Relaxed surfaces of Ba7Ir2O13 (C2)

Miller indices refer to the conventional cell with roughly a = 10.5 Å, b = 6.0 Å, c = 12.0 Å, beta = 90.5°. A slab's termination, or an adsorbate's site, needn't be the most stable one. Unless it was free, the lattice is the bulk crystal's, which may come from another functional.

A (001) slab with H added as an adsorbate (28 Ba, 1 H, 8 Ir and 52 O atoms, net moment 1 μB), relaxed in r2SCAN with the first 22 atoms held:
89
Lattice="11.9907 0 0 -5.979 10.3936 0 0 0 28.0535" pbc="T T F"
Ba -2.967 5.171 6.889
Ba 0.042 10.368 6.89
O 5.79 1.862 8.296
O 7.502 4.045 8.323
O -3.193 7.059 8.294
O -1.473 9.236 8.326
O -1.333 4.401 8.421
O 4.761 4.38 8.392
O -4.212 9.582 8.385
O 1.677 9.601 8.422
O -0.122 1.952 8.478
O 2.882 7.149 8.479
O 1.414 4.205 8.551
O 4.422 9.398 8.552
Ba 2.843 1.814 8.665
Ba 5.846 7.005 8.665
Ba 9.135 1.646 8.799
Ba 0.15 6.843 8.799
Ir 5.996 3.453 9.437
Ir -2.986 8.65 9.435
Ir 0.003 3.48 9.555
Ir 3.01 8.676 9.556
Ba 0.051 0.003 10.414
Ba 3.055 5.2 10.408
Ba 5.97 0.02 10.479
Ba 8.984 5.21 10.473
O 7.285 2.503 10.595
O 4.592 2.756 10.604
O 6.14 5.047 10.581
O -1.703 7.705 10.606
O -4.395 7.956 10.598
O -2.847 10.244 10.578
O 1.303 2.55 10.714
O -1.417 2.755 10.727
O 0.024 5.087 10.737
O 4.311 7.745 10.715
O 1.587 7.961 10.731
O 3.039 10.281 10.742
Ba 9.075 1.927 12.629
Ba 3.079 1.974 12.611
Ba 0.088 7.136 12.627
Ba 6.106 7.143 12.583
O 8.594 4.485 12.772
O 2.65 4.578 12.772
O -0.426 9.725 12.793
O 5.666 9.755 12.794
Ba 6.144 3.622 12.918
Ba -2.845 8.85 12.917
Ba 0.154 3.64 12.982
Ba 3.177 8.835 12.982
O 4.482 2.461 14.809
O 5.999 5.314 14.822
O 7.478 7.623 14.823
O 2.942 0.114 14.913
O 10.412 2.448 14.935
O 1.58 2.486 14.858
O -0.11 5.358 14.937
O 1.443 7.649 14.93
O 4.633 7.663 14.863
O 8.87 0.143 14.955
O 7.631 2.536 14.982
O -1.347 7.744 14.975
Ba 6.031 0 15.101
Ba -2.957 5.168 15.067
Ba 3.014 5.183 15.143
Ba 0.014 0.032 15.156
Ir 3.061 1.717 16.009
Ir 6.034 6.888 16.01
Ir 9.017 1.718 16.113
Ir 0.046 6.927 16.102
Ba 0.145 3.42 16.841
Ba 5.874 3.488 16.769
Ba -3.076 8.627 16.766
Ba 3.188 8.545 16.879
O 6.108 8.466 17.022
O 10.29 0.811 17.132
O 3.062 3.241 17.072
O 1.321 6.022 17.119
O 7.43 6.042 17.134
O 4.708 6.118 17.087
O 4.402 0.821 17.233
O 9.183 3.346 17.207
O 0.206 8.538 17.203
O 1.621 0.939 17.271
O 7.591 1.095 17.304
O -1.385 6.276 17.291
H 2.085 0.99 18.115
Ba -2.977 5.186 18.671
Ba 0.045 10.384 18.698

A (001) slab with H added as an adsorbate (28 Ba, 1 H, 8 Ir and 52 O atoms, net moment 1 μB), relaxed in r2SCAN with the first 22 atoms held:
89
Lattice="11.9907 0 0 -5.979 10.3936 0 0 0 28.0535" pbc="T T F"
Ba -2.967 5.171 6.889
Ba 0.042 10.368 6.89
O 5.79 1.862 8.296
O 7.502 4.045 8.323
O -3.193 7.059 8.294
O -1.473 9.236 8.326
O -1.333 4.401 8.421
O 4.761 4.38 8.392
O -4.212 9.582 8.385
O 1.677 9.601 8.422
O -0.122 1.952 8.478
O 2.882 7.149 8.479
O 1.414 4.205 8.551
O 4.422 9.398 8.552
Ba 2.843 1.814 8.665
Ba 5.846 7.005 8.665
Ba 9.135 1.646 8.799
Ba 0.15 6.843 8.799
Ir 5.996 3.453 9.437
Ir -2.986 8.65 9.435
Ir 0.003 3.48 9.555
Ir 3.01 8.676 9.556
Ba 0.046 0.008 10.413
Ba 3.055 5.2 10.41
Ba 5.976 0.009 10.486
Ba 8.984 5.214 10.475
O 7.286 2.51 10.604
O 4.595 2.754 10.599
O 6.143 5.05 10.58
O -1.705 7.701 10.6
O -4.398 7.961 10.599
O -2.841 10.242 10.581
O 1.303 2.547 10.709
O -1.419 2.759 10.727
O 0.032 5.086 10.74
O 4.307 7.747 10.718
O 1.587 7.956 10.732
O 3.031 10.285 10.74
Ba 9.082 1.941 12.634
Ba 3.092 1.955 12.576
Ba 0.079 7.114 12.637
Ba 6.09 7.178 12.58
O 2.696 4.523 12.766
O 8.634 4.513 12.792
O -0.398 9.68 12.802
O 5.625 9.779 12.788
Ba 6.154 3.648 12.913
Ba -2.834 8.838 12.931
Ba 0.155 3.647 12.992
Ba 3.139 8.856 12.989
O 2.967 0.123 14.826
O 4.456 2.429 14.818
O 1.613 2.468 14.845
O 5.987 5.347 14.793
O 7.47 7.65 14.831
O 10.437 2.425 14.938
O -0.065 5.339 14.918
O 1.484 7.659 14.869
O 4.628 7.692 14.866
O 8.822 0.179 14.995
O 7.654 2.602 14.981
Ba -2.902 5.215 15.07
Ba 2.982 5.24 15.116
O -1.361 7.757 15.097
Ba 0.055 10.38 15.107
Ba 11.954 0.038 15.163
Ir 3.004 1.707 16
Ir 6.027 6.907 15.994
Ir 9.014 1.766 16.122
Ir 0.109 6.985 16.1
Ba 5.805 3.522 16.727
Ba -3.178 8.774 16.808
Ba 0.188 3.425 16.866
Ba 3.157 8.528 16.906
O 3.064 3.295 16.999
O 6.093 8.469 17.035
O 1.672 0.948 17.083
O 4.386 0.862 17.135
O 7.441 6.042 17.116
O 4.717 6.114 17.077
O 10.237 0.826 17.165
O 9.294 3.426 17.185
O 1.347 6.085 17.159
O 7.552 1.283 17.344
O 0.287 8.614 17.305
O -1.335 6.405 17.667
H -0.746 6.881 18.273
Ba 6.012 0.085 18.696
Ba 8.778 5.06 18.737

A (001) slab with H added as an adsorbate (28 Ba, 1 H, 8 Ir and 52 O atoms, net moment 1 μB), relaxed in r2SCAN with the first 22 atoms held:
89
Lattice="11.9907 0 0 -5.979 10.3936 0 0 0 28.0535" pbc="T T F"
Ba -2.967 5.171 6.889
Ba 0.042 10.368 6.89
O 5.79 1.862 8.296
O 7.502 4.045 8.323
O -3.193 7.059 8.294
O -1.473 9.236 8.326
O -1.333 4.401 8.421
O 4.761 4.38 8.392
O -4.212 9.582 8.385
O 1.677 9.601 8.422
O -0.122 1.952 8.478
O 2.882 7.149 8.479
O 1.414 4.205 8.551
O 4.422 9.398 8.552
Ba 2.843 1.814 8.665
Ba 5.846 7.005 8.665
Ba 9.135 1.646 8.799
Ba 0.15 6.843 8.799
Ir 5.996 3.453 9.437
Ir -2.986 8.65 9.435
Ir 0.003 3.48 9.555
Ir 3.01 8.676 9.556
Ba 0.053 0.001 10.413
Ba 3.056 5.2 10.408
Ba 5.966 0.021 10.48
Ba 8.981 5.212 10.474
O 7.284 2.502 10.597
O 4.59 2.755 10.603
O 6.139 5.047 10.578
O -1.704 7.705 10.609
O -4.395 7.954 10.596
O -2.848 10.245 10.574
O 1.304 2.55 10.714
O -1.417 2.76 10.727
O 0.028 5.089 10.739
O 4.312 7.743 10.715
O 1.587 7.966 10.731
O 3.044 10.281 10.744
Ba 9.073 1.938 12.627
Ba 3.08 1.973 12.609
Ba 0.083 7.149 12.627
Ba 6.107 7.136 12.582
O 8.565 4.482 12.771
O 2.669 4.568 12.774
O -0.453 9.722 12.792
O 5.693 9.738 12.791
Ba 6.131 3.624 12.918
Ba -2.863 8.853 12.915
Ba 0.163 3.647 12.979
Ba 3.191 8.839 12.98
O 4.431 2.567 14.81
O 6.12 5.321 14.845
O 4.577 7.564 14.844
O 7.414 7.732 14.832
O 3.057 0.129 14.938
O 9.123 0.147 14.95
O 1.544 2.416 14.852
O 0.095 5.364 14.928
O -1.453 7.571 14.938
O 7.539 2.345 14.952
O 10.301 2.648 14.951
O 1.326 7.843 14.959
Ba -2.975 5.176 15.065
Ba 0.037 10.391 15.097
Ba 0.018 0.028 15.157
Ba 3.001 5.185 15.151
Ir 3.072 1.751 16.014
Ir 6.028 6.909 16.014
Ir 9.012 1.713 16.107
Ir 0.015 6.923 16.099
Ba 0.133 3.397 16.841
Ba 5.891 3.509 16.77
Ba -3.063 8.639 16.766
Ba 3.167 8.535 16.876
O 5.95 8.496 17.013
O 2.932 3.271 17.078
O 4.766 6.034 17.088
O 1.429 6.297 17.141
O 4.503 1.014 17.232
O 10.447 1.142 17.152
O 8.764 3.321 17.217
O -1.284 5.975 17.243
O 7.494 6.217 17.155
O -0.207 8.516 17.217
O 7.753 0.734 17.254
O 1.693 0.858 17.277
H 2.106 1.029 18.132
Ba 8.988 5.176 18.666
Ba 0.042 10.378 18.686

A (001) slab with H added as an adsorbate (28 Ba, 1 H, 8 Ir and 52 O atoms, net moment 1 μB), relaxed in r2SCAN with the first 22 atoms held:
89
Lattice="11.9907 0 0 -5.979 10.3936 0 0 0 28.0535" pbc="T T F"
Ba -2.967 5.171 6.889
Ba 0.042 10.368 6.89
O 5.79 1.862 8.296
O 7.502 4.045 8.323
O -3.193 7.059 8.294
O -1.473 9.236 8.326
O -1.333 4.401 8.421
O 4.761 4.38 8.392
O -4.212 9.582 8.385
O 1.677 9.601 8.422
O -0.122 1.952 8.478
O 2.882 7.149 8.479
O 1.414 4.205 8.551
O 4.422 9.398 8.552
Ba 2.843 1.814 8.665
Ba 5.846 7.005 8.665
Ba 9.135 1.646 8.799
Ba 0.15 6.843 8.799
Ir 5.996 3.453 9.437
Ir -2.986 8.65 9.435
Ir 0.003 3.48 9.555
Ir 3.01 8.676 9.556
Ba 0.054 0.002 10.411
Ba 3.055 5.198 10.413
Ba 5.971 0.02 10.478
Ba 8.979 5.216 10.472
O 7.284 2.505 10.599
O 4.592 2.754 10.601
O 6.137 5.049 10.576
O -1.703 7.702 10.603
O -4.397 7.953 10.594
O -2.847 10.245 10.576
O 1.305 2.552 10.72
O -1.418 2.764 10.729
O 0.035 5.087 10.741
O 4.306 7.74 10.714
O 1.586 7.963 10.73
O 3.04 10.282 10.742
Ba 9.061 1.95 12.62
Ba 3.091 1.964 12.611
Ba 6.101 7.142 12.583
Ba 0.082 7.155 12.632
O 8.539 4.506 12.776
O 2.708 4.555 12.795
O -0.425 9.711 12.789
O 5.666 9.72 12.775
Ba 6.122 3.646 12.917
Ba -2.862 8.843 12.92
Ba 0.178 3.651 12.985
Ba 3.174 8.838 12.975
O 3.058 0.126 14.82
O 7.411 7.742 14.834
O 9.08 0.161 14.932
O 1.528 2.414 14.852
O 7.517 2.368 14.945
O 4.362 2.59 14.915
O 10.293 2.646 14.938
O 6.106 5.332 14.85
O 0.102 5.373 14.94
O 4.572 7.581 14.858
O -1.452 7.585 14.961
O 1.328 7.854 14.966
Ba 0.012 0.03 15.13
Ba -2.96 5.215 15.064
Ba 0.022 10.379 15.1
Ba 3.002 5.208 15.175
Ir 3.01 1.69 16.019
Ir 6.029 6.924 16.02
Ir 8.995 1.718 16.093
Ir 0.019 6.932 16.112
Ba 0.07 3.352 16.842
Ba 5.96 3.524 16.765
Ba -3.107 8.746 16.768
Ba 3.168 8.562 16.882
O 5.964 8.515 17.015
O 1.747 0.917 17.141
O 10.417 1.1 17.128
O 4.77 6.056 17.105
O 7.5 6.22 17.147
O 4.496 1.046 17.244
O 8.801 3.333 17.21
O 2.93 3.379 17.22
O 1.442 6.32 17.152
O -0.203 8.524 17.232
O 7.722 0.777 17.25
O -1.261 5.964 17.254
H 3.124 3.034 18.098
Ba -2.985 5.206 18.665
Ba 0.017 10.392 18.691

A (001) slab with H added as an adsorbate (28 Ba, 1 H, 8 Ir and 52 O atoms, net moment 1 μB), relaxed in r2SCAN with the first 22 atoms held:
89
Lattice="11.9907 0 0 -5.979 10.3936 0 0 0 28.0535" pbc="T T F"
Ba -2.967 5.171 6.889
Ba 0.042 10.368 6.89
O 5.79 1.862 8.296
O 7.502 4.045 8.323
O -3.193 7.059 8.294
O -1.473 9.236 8.326
O -1.333 4.401 8.421
O 4.761 4.38 8.392
O -4.212 9.582 8.385
O 1.677 9.601 8.422
O -0.122 1.952 8.478
O 2.882 7.149 8.479
O 1.414 4.205 8.551
O 4.422 9.398 8.552
Ba 2.843 1.814 8.665
Ba 5.846 7.005 8.665
Ba 9.135 1.646 8.799
Ba 0.15 6.843 8.799
Ir 5.996 3.453 9.437
Ir -2.986 8.65 9.435
Ir 0.003 3.48 9.555
Ir 3.01 8.676 9.556
Ba 0.05 0.006 10.407
Ba 3.05 5.204 10.413
Ba 5.977 0.005 10.486
Ba 8.982 5.212 10.478
O 7.28 2.503 10.599
O 4.59 2.76 10.604
O 6.14 5.049 10.578
O -1.701 7.701 10.602
O -4.396 7.958 10.599
O -2.84 10.244 10.582
O 1.304 2.554 10.716
O -1.419 2.759 10.726
O 0.025 5.087 10.737
O 4.309 7.744 10.715
O 1.591 7.954 10.726
O 3.033 10.283 10.738
Ba 9.067 1.933 12.626
Ba 3.08 1.983 12.583
Ba 0.111 7.112 12.648
Ba 6.094 7.162 12.579
O 8.575 4.476 12.779
O 2.636 4.599 12.794
O -0.342 9.645 12.799
O 5.616 9.758 12.77
Ba 6.134 3.647 12.921
Ba -2.823 8.833 12.927
Ba 0.144 3.662 12.993
Ba 3.159 8.85 12.97
O 3.106 0.157 14.828
O 1.55 2.39 14.83
O 4.386 2.58 14.82
O 6.101 5.358 14.831
O 7.393 7.774 14.817
O 9.046 0.155 14.943
O -1.504 7.569 14.928
O 4.563 7.614 14.86
O 7.517 2.382 14.964
O 10.296 2.618 14.964
O 0.067 5.334 14.95
Ba -0.004 0.035 15.125
Ba -2.957 5.185 15.071
O 1.314 7.81 15.079
Ba 0.029 10.386 15.106
Ba 2.953 5.267 15.169
Ir 3.007 1.749 16.001
Ir 6.024 6.941 16.005
Ir 8.976 1.722 16.111
Ir -0.066 6.954 16.11
Ba 5.842 3.551 16.756
Ba -3.126 8.757 16.771
Ba 0.12 3.337 16.862
Ba 3.226 8.669 16.913
O 2.908 3.34 16.999
O 5.96 8.525 17.018
O 1.745 0.871 17.075
O 4.471 1.079 17.141
O 10.391 1.065 17.143
O 4.77 6.067 17.089
O 7.503 6.243 17.131
O 8.793 3.328 17.228
O 7.696 0.781 17.264
O -1.234 5.959 17.306
O 1.48 6.313 17.341
O -0.26 8.551 17.317
H 1.095 6.443 18.213
Ba 5.938 0.034 18.689
Ba 8.947 5.2 18.669

A (001) slab (28 Ba, 8 Ir and 52 O atoms), relaxed in r2SCAN with the first 22 atoms held:
88
Lattice="11.9907 0 0 -5.979 10.3936 0 0 0 28.0535" pbc="T T F"
Ba -2.967 5.171 6.889
Ba 0.042 10.368 6.89
O 5.79 1.862 8.296
O 7.502 4.045 8.323
O -3.193 7.059 8.294
O -1.473 9.236 8.326
O -1.333 4.401 8.421
O 4.761 4.38 8.392
O -4.212 9.582 8.385
O 1.677 9.601 8.422
O -0.122 1.952 8.478
O 2.882 7.149 8.479
O 1.414 4.205 8.551
O 4.422 9.398 8.552
Ba 2.843 1.814 8.665
Ba 5.846 7.005 8.665
Ba 9.135 1.646 8.799
Ba 0.15 6.843 8.799
Ir 5.996 3.453 9.437
Ir -2.986 8.65 9.435
Ir 0.003 3.48 9.555
Ir 3.01 8.676 9.556
Ba 0.05 0.004 10.41
Ba 3.052 5.201 10.413
Ba 5.976 0.015 10.478
Ba 8.981 5.211 10.477
O 7.283 2.505 10.599
O 4.591 2.757 10.603
O 6.138 5.048 10.579
O -1.704 7.7 10.602
O -4.397 7.956 10.597
O -2.845 10.245 10.578
O 1.303 2.551 10.716
O -1.417 2.76 10.728
O 0.027 5.087 10.739
O 4.308 7.744 10.716
O 1.589 7.957 10.729
O 3.036 10.283 10.74
Ba 9.079 1.941 12.64
Ba 3.091 1.961 12.584
Ba 0.094 7.139 12.635
Ba 6.097 7.157 12.582
O 8.582 4.482 12.779
O 2.641 4.563 12.782
O -0.403 9.678 12.78
O 5.648 9.758 12.78
Ba 6.14 3.639 12.923
Ba -2.846 8.836 12.922
Ba 0.163 3.657 12.981
Ba 3.17 8.853 12.981
O 3.102 0.147 14.837
O 1.561 2.394 14.847
O 4.395 2.562 14.824
O 6.111 5.344 14.837
O 4.568 7.591 14.846
O 7.402 7.759 14.823
O 9.097 0.16 14.961
O 7.524 2.36 14.956
O 10.299 2.65 14.98
O 0.111 5.356 14.964
O -1.459 7.559 14.959
O 1.316 7.845 14.98
Ba -2.968 5.187 15.083
Ba 0.038 10.383 15.083
Ba -0.019 0.04 15.153
Ba 2.987 5.238 15.154
Ir 3.017 1.735 16.009
Ir 6.023 6.932 16.009
Ir 8.99 1.727 16.123
Ir 0.006 6.923 16.123
Ba 5.86 3.54 16.764
Ba -3.124 8.738 16.764
Ba 0.158 3.366 16.896
Ba 3.163 8.562 16.896
O 2.935 3.32 17.011
O 5.943 8.517 17.011
O 1.756 0.862 17.086
O 4.486 1.045 17.143
O 4.763 6.059 17.086
O 7.493 6.243 17.143
O 10.414 1.137 17.172
O 8.737 3.328 17.231
O 1.43 6.334 17.173
O -0.243 8.525 17.233
O 7.717 0.747 17.262
O -1.268 5.947 17.265
Ba 5.968 0.006 18.671
Ba 8.974 5.204 18.672
